Relaxed point defects in TlScO3 (R-3)

Each is one defect in a periodic cell, named by the atoms that it adds and removes. Nearby atoms may have rearranged, and its site needn't be the most stable one. Unless it was free, the lattice is the bulk crystal's, which may come from another functional.

Tl in place of one O atom (O35Sc12Tl13, charge +1), loosely relaxed in r2SCAN:
60
Lattice="-2.7699 7.9959 -4.8826 -5.5398 6.3968 4.8826 5.5398 6.3968 4.8826" pbc="T T T"
Tl -2.67 7.786 -3.02
Tl -3.24 10.515 -2.192
Tl 0.004 9.599 -1.964
O -0.708 4.728 -1.312
O -1.229 7.942 -1.179
O -0.836 11.442 -1.072
O -3.78 12.723 -1.069
Sc -0.089 6.384 -0.272
Sc 0.05 3.248 -0.069
Sc -2.566 11.451 0.183
Sc -5.523 12.798 0.222
Sc -2.748 7.881 0.348
Sc 0.148 12.868 0.283
O -1.786 3.157 0.933
O 1.07 1.671 1.013
O 0.923 14.574 1.046
O 0.729 4.868 1.102
O -4.659 7.77 1.075
O -2.075 9.687 1.087
O -1.695 6.426 1.173
O 0.804 7.753 1.16
O 1.168 11.288 1.189
O -4.353 11.363 1.205
O -7.312 12.409 1.193
O -4.842 14.533 1.173
O -1.649 12.69 1.348
Tl -5.526 9.628 1.796
Tl -2.872 4.755 1.988
Tl -0.039 9.611 1.97
Tl -2.827 14.443 1.991
Tl 0.031 6.409 2.897
Tl 2.749 11.12 2.925
Tl -2.785 11.285 3.166
Tl -0.184 15.766 3.246
O 4.596 8.268 3.576
O -3.839 9.46 3.58
O -3.5 6.308 3.69
O 2.051 6.27 3.745
O -0.906 8.211 3.708
O 1.617 9.47 3.72
O -0.74 10.985 3.714
O -3.844 13.039 3.717
O 1.86 13.06 3.699
O -3.521 15.834 3.739
O -0.974 18.007 3.699
O -3.852 19.086 3.732
O -1.401 13.946 3.76
Sc -2.752 7.988 4.59
Sc -0.024 12.735 4.612
Sc -2.749 17.57 4.586
Sc 2.789 8.004 4.656
Sc -0.001 9.539 5.177
Sc -2.828 14.32 5.206
O 1.152 8.074 6.039
O 0.684 11.306 6.01
O -2.026 16.066 5.972
O -1.894 9.349 6.053
O -1.664 12.827 6.086
Tl -2.789 11.168 6.911
Tl -0.017 12.811 7.786

Tl in place of one O atom (O35Sc12Tl13, charge +3), loosely relaxed in r2SCAN:
60
Lattice="-2.7699 7.9959 -4.8826 -5.5398 6.3968 4.8826 5.5398 6.3968 4.8826" pbc="T T T"
Tl -2.665 7.776 -3.026
Tl -3.198 10.522 -2.12
Tl 0.019 9.618 -1.94
O -0.718 4.739 -1.292
O -1.218 7.959 -1.18
O -0.99 11.416 -1.119
O -3.758 12.667 -1.08
Sc -0.036 6.413 -0.289
Sc -0.003 3.257 -0.051
Sc -5.504 12.751 0.223
Sc -2.57 11.473 0.285
Sc 0.137 12.869 0.271
Sc -2.714 7.907 0.355
O -1.825 3.107 0.999
O 1.012 1.722 1.132
O 0.708 4.859 1.115
O -4.637 7.803 1.052
O 1.154 11.287 1.149
O -7.327 12.429 1.121
O -1.644 6.453 1.173
O 0.842 7.765 1.16
O -2.071 9.702 1.153
O -4.891 14.498 1.175
O 0.827 14.599 1.17
O -4.35 11.372 1.275
O -1.618 12.717 1.407
Tl -5.537 9.623 1.809
Tl -2.845 4.8 1.957
Tl -0.024 9.609 1.978
Tl -2.897 14.38 1.997
Tl 0.026 6.413 2.896
Tl 2.745 11.133 2.909
Tl -0.245 15.846 2.873
Tl -2.796 11.176 3.214
O 4.592 8.237 3.595
O -3.892 9.399 3.612
O -3.526 6.214 3.708
O 2.064 6.254 3.721
O -0.931 8.195 3.729
O 1.605 9.484 3.723
O -0.734 11.016 3.723
O 1.89 13.073 3.684
O -3.502 15.825 3.715
O -0.854 17.766 3.68
O -3.868 19.082 3.728
O -3.714 13.025 3.755
O -1.212 14.224 3.77
Sc -2.768 7.946 4.603
Sc 2.772 8.011 4.565
Sc 0.009 12.768 4.581
Sc -2.764 17.55 4.586
Sc -0.029 9.563 5.162
Sc -2.801 14.357 5.218
O 1.112 8.037 6.017
O -1.92 9.338 6.046
O 0.704 11.32 6.017
O -1.648 12.836 6.015
O -2.04 16.095 6.014
Tl -2.795 11.183 6.874
Tl -0.027 12.811 7.734

Tl in place of one O atom (O35Sc12Tl13, charge +5), loosely relaxed in r2SCAN:
60
Lattice="-2.7699 7.9959 -4.8826 -5.5398 6.3968 4.8826 5.5398 6.3968 4.8826" pbc="T T T"
Tl -2.707 7.809 -2.928
Tl -2.758 11.246 -2.387
Tl 0.066 9.536 -1.889
O -0.753 4.723 -1.275
O -1.232 7.95 -1.116
O -1 11.312 -1.037
O -3.717 12.632 -1.015
Sc -0.031 6.383 -0.279
Sc -0.076 3.156 -0.24
Sc -5.54 12.75 0.3
Sc 0.109 12.845 0.319
Sc -2.606 11.367 0.382
Sc -2.685 7.803 0.461
O 0.794 4.778 1.071
O -4.621 7.754 1.1
O 1.141 11.27 1.149
O -7.375 12.466 1.123
O 0.941 1.701 1.212
O -1.804 2.986 1.189
O -1.585 6.335 1.248
O 0.829 7.759 1.172
O -2.099 9.614 1.19
O -4.871 14.48 1.206
O 0.797 14.592 1.209
O -4.387 11.348 1.334
O -1.637 12.639 1.446
Tl -5.566 9.582 1.683
Tl -2.909 4.761 1.987
Tl -0.036 9.623 1.989
Tl -2.849 14.346 2.03
Tl -0.204 15.896 2.774
Tl 0.024 6.506 2.945
Tl 2.725 11.139 2.903
Tl -2.837 11.122 3.318
O 4.496 8.183 3.552
O -3.917 9.309 3.597
O -3.511 6.191 3.741
O 2.031 6.186 3.716
O 1.907 13.073 3.73
O -3.469 15.824 3.719
O -0.789 17.722 3.73
O -3.895 19.093 3.745
O -0.972 8.22 3.752
O 1.599 9.485 3.754
O -0.757 11.005 3.751
O -3.705 13.014 3.783
O -1.153 14.296 3.793
Sc 2.7 7.951 4.537
Sc -0.001 12.781 4.572
Sc -2.769 17.563 4.592
Sc -2.771 7.923 4.651
Sc -0.048 9.552 5.184
Sc -2.799 14.374 5.222
O 1.079 8.001 5.974
O 0.67 11.31 6.046
O -1.62 12.882 6.018
O -2.078 16.121 6.039
O -1.954 9.313 6.092
Tl -2.663 11.216 6.871
Tl 0.007 12.804 7.763

Tl in place of one O atom (O35Sc12Tl13, charge -1), loosely relaxed in r2SCAN:
60
Lattice="-2.7699 7.9959 -4.8826 -5.5398 6.3968 4.8826 5.5398 6.3968 4.8826" pbc="T T T"
Tl -2.602 7.703 -3.403
Tl -3.213 10.163 -2.164
Tl -0.008 9.576 -1.966
O -0.724 4.734 -1.24
O -0.858 11.44 -1.088
O -3.817 12.706 -1.101
O -1.157 7.97 -1.046
Sc -0.093 6.419 -0.258
Sc 0.081 3.305 0.005
Sc -2.612 11.439 0.086
Sc -5.532 12.785 0.204
Sc -2.752 7.891 0.312
Sc 0.101 12.89 0.298
O -1.738 3.084 1.01
O 1.29 2.083 1.112
O 0.739 4.966 1.119
O -4.683 7.835 1.075
O -2.072 9.719 1.091
O 0.577 14.58 1.144
O -1.713 6.442 1.199
O 0.824 7.759 1.186
O -4.356 11.337 1.165
O 1.168 11.304 1.187
O -7.147 12.067 1.212
O -4.854 14.539 1.157
O -1.736 12.679 1.291
Tl -5.601 9.671 1.837
Tl -2.812 4.735 1.977
Tl -0.024 9.615 1.951
Tl -2.833 14.459 1.968
Tl 0.018 6.407 2.906
Tl 2.733 11.192 2.95
Tl -2.767 11.297 3.075
Tl -0.267 15.773 3.249
O -3.849 9.502 3.549
O -1.034 18.087 3.633
O 2.05 6.264 3.688
O -0.9 8.237 3.693
O 4.648 8.235 3.675
O 1.657 9.497 3.718
O -0.723 11.017 3.68
O -3.875 13.021 3.669
O -1.425 13.873 3.726
O -3.526 15.81 3.734
O -3.508 6.37 3.75
O 1.85 13.033 3.791
O -3.837 19.109 3.804
Sc -2.744 8.069 4.609
Sc -0.007 12.755 4.628
Sc -2.747 17.527 4.609
Sc 2.791 7.981 4.681
Sc 0.033 9.594 5.144
Sc -2.836 14.244 5.184
O 1.085 8.114 6.015
O 0.721 11.334 6.013
O -2.073 15.927 5.974
O -1.767 9.386 6.075
O -1.652 12.795 6.096
Tl -2.792 11.122 6.915
Tl 0.009 12.805 7.771

Tl in place of one O atom (O35Sc12Tl13, charge -3), loosely relaxed in r2SCAN:
60
Lattice="-2.7699 7.9959 -4.8826 -5.5398 6.3968 4.8826 5.5398 6.3968 4.8826" pbc="T T T"
Tl -2.516 7.714 -3.462
Tl -3.292 10.071 -2.129
Tl 0.05 9.487 -1.932
O -0.75 4.746 -1.201
O -1.225 7.927 -1.052
O -0.822 11.388 -1.106
O -3.771 12.667 -1.064
Sc -0.145 6.431 -0.205
Sc 0.119 3.35 0.043
Sc -2.543 11.346 0.116
Sc -5.495 12.775 0.221
Sc -2.797 7.837 0.317
Sc 0.138 12.86 0.325
O -1.661 3.103 1.045
O -4.717 7.839 1.092
O -2.086 9.592 1.071
O 1.263 2.168 1.157
O 0.742 5.006 1.166
O -1.758 6.398 1.219
O 0.785 7.787 1.219
O 1.231 11.283 1.201
O -4.305 11.352 1.202
O -7.108 12.041 1.249
O -5.29 14.532 1.186
O 0.553 14.573 1.179
O -1.472 12.277 1.395
Tl -2.794 14.447 1.559
Tl -5.562 9.706 1.882
Tl -2.846 4.667 1.992
Tl -0.068 9.649 1.978
Tl 0.013 6.395 2.928
Tl 2.729 11.195 2.952
Tl -2.737 11.467 3.139
Tl -0.399 15.68 3.255
O -3.799 9.6 3.588
O -3.489 6.384 3.658
O 4.686 8.262 3.709
O 1.654 9.482 3.668
O -0.712 10.971 3.739
O -3.981 13.049 3.737
O -1.49 13.722 3.749
O -1.01 18.093 3.684
O 2.035 6.253 3.761
O -0.898 8.189 3.774
O 1.8 13.005 3.791
O -3.513 15.834 3.806
O -3.808 19.096 3.829
Sc -2.789 8.069 4.644
Sc -2.72 17.5 4.64
Sc 2.807 8.013 4.719
Sc -0.034 12.748 4.66
Sc -2.88 14.256 5.136
Sc 0.05 9.597 5.172
O -2.005 15.886 5.968
O 1.349 8.47 6.087
O -1.742 9.334 6.114
O 0.69 11.362 6.051
O -1.706 12.78 6.15
Tl -2.79 11.074 6.951
Tl -0.009 12.816 7.781

Tl in place of one O atom (O35Sc12Tl13, charge +2, atomic moments summing to 0.8 μB), loosely relaxed in r2SCAN:
60
Lattice="-2.7699 7.9959 -4.8826 -5.5398 6.3968 4.8826 5.5398 6.3968 4.8826" pbc="T T T"
Tl -2.674 7.775 -3.03
Tl -3.231 10.514 -2.172
Tl 0.01 9.614 -1.947
O -0.708 4.741 -1.307
O -1.224 7.948 -1.186
O -0.9 11.44 -1.096
O -3.77 12.698 -1.075
Sc -0.058 6.407 -0.285
Sc 0.026 3.259 -0.066
Sc -2.561 11.466 0.227
Sc -5.515 12.772 0.225
Sc -2.727 7.896 0.348
Sc 0.141 12.865 0.275
O -1.795 3.147 0.951
O 1.039 1.697 1.068
O 0.72 4.867 1.105
O -4.646 7.792 1.057
O -2.066 9.696 1.121
O 0.881 14.574 1.092
O -1.665 6.443 1.172
O 0.819 7.762 1.163
O 1.16 11.288 1.174
O -4.346 11.364 1.234
O -7.324 12.424 1.155
O -4.873 14.513 1.178
O -1.635 12.702 1.381
Tl -5.532 9.627 1.798
Tl -2.857 4.778 1.977
Tl -0.028 9.613 1.985
Tl -2.872 14.402 1.993
Tl 0.029 6.413 2.897
Tl 2.749 11.122 2.917
Tl -0.235 15.803 3.061
Tl -2.79 11.218 3.175
O 4.594 8.256 3.58
O -3.863 9.425 3.592
O -3.517 6.256 3.704
O 2.058 6.267 3.735
O -0.918 8.2 3.724
O 1.615 9.477 3.73
O -0.741 11.002 3.726
O -3.765 13.022 3.742
O 1.878 13.061 3.691
O -3.513 15.827 3.732
O -0.924 17.895 3.69
O -3.856 19.085 3.729
O -1.316 14.086 3.77
Sc -2.76 7.965 4.598
Sc 2.789 8.007 4.621
Sc -0.006 12.75 4.599
Sc -2.763 17.559 4.59
Sc -0.013 9.55 5.173
Sc -2.823 14.337 5.221
O 1.134 8.053 6.045
O -1.906 9.339 6.05
O 0.696 11.315 6.019
O -1.659 12.828 6.049
O -2.037 16.08 5.996
Tl -2.789 11.175 6.894
Tl -0.025 12.815 7.759

Tl in place of one O atom (O35Sc12Tl13, charge +4, atomic moments summing to 0.8 μB), loosely relaxed in r2SCAN:
60
Lattice="-2.7699 7.9959 -4.8826 -5.5398 6.3968 4.8826 5.5398 6.3968 4.8826" pbc="T T T"
Tl -2.683 7.813 -2.973
Tl -2.981 10.959 -2.323
Tl 0.045 9.585 -1.934
O -0.72 4.745 -1.306
O -1.216 7.955 -1.154
O -0.995 11.378 -1.094
O -3.734 12.672 -1.03
Sc -0.046 6.403 -0.282
Sc -0.039 3.212 -0.187
Sc -2.578 11.419 0.339
Sc -5.513 12.758 0.266
Sc 0.128 12.862 0.29
Sc -2.707 7.863 0.392
O -1.856 3.09 1.009
O 0.985 1.693 1.126
O -4.632 7.771 1.073
O 1.148 11.278 1.139
O -7.353 12.458 1.116
O 0.675 4.735 1.182
O -1.628 6.409 1.199
O 0.843 7.738 1.17
O -2.078 9.658 1.161
O -4.862 14.495 1.188
O 0.816 14.614 1.185
O -4.36 11.356 1.296
O -1.624 12.681 1.427
Tl -5.547 9.606 1.712
Tl -2.898 4.805 1.963
Tl -0.023 9.611 1.974
Tl -2.848 14.383 2.017
Tl -0.149 15.892 2.807
Tl 0.021 6.452 2.916
Tl 2.74 11.144 2.893
Tl -2.807 11.158 3.254
O 4.539 8.223 3.549
O -3.898 9.362 3.588
O -3.526 6.2 3.719
O 2.049 6.227 3.722
O -0.947 8.207 3.728
O 1.597 9.495 3.721
O -0.742 11.015 3.724
O 1.894 13.084 3.691
O -3.492 15.825 3.721
O -0.802 17.747 3.69
O -3.886 19.081 3.726
O -3.715 13.012 3.779
O -1.168 14.29 3.77
Sc 2.73 7.998 4.543
Sc -2.769 7.934 4.614
Sc -0.005 12.78 4.565
Sc -2.759 17.559 4.58
Sc -0.042 9.563 5.164
Sc -2.797 14.366 5.21
O 1.109 8.043 6.005
O 0.671 11.322 6.02
O -1.653 12.844 6.002
O -2.059 16.112 6.018
O -1.942 9.332 6.052
Tl -2.766 11.194 6.87
Tl -0.034 12.806 7.743
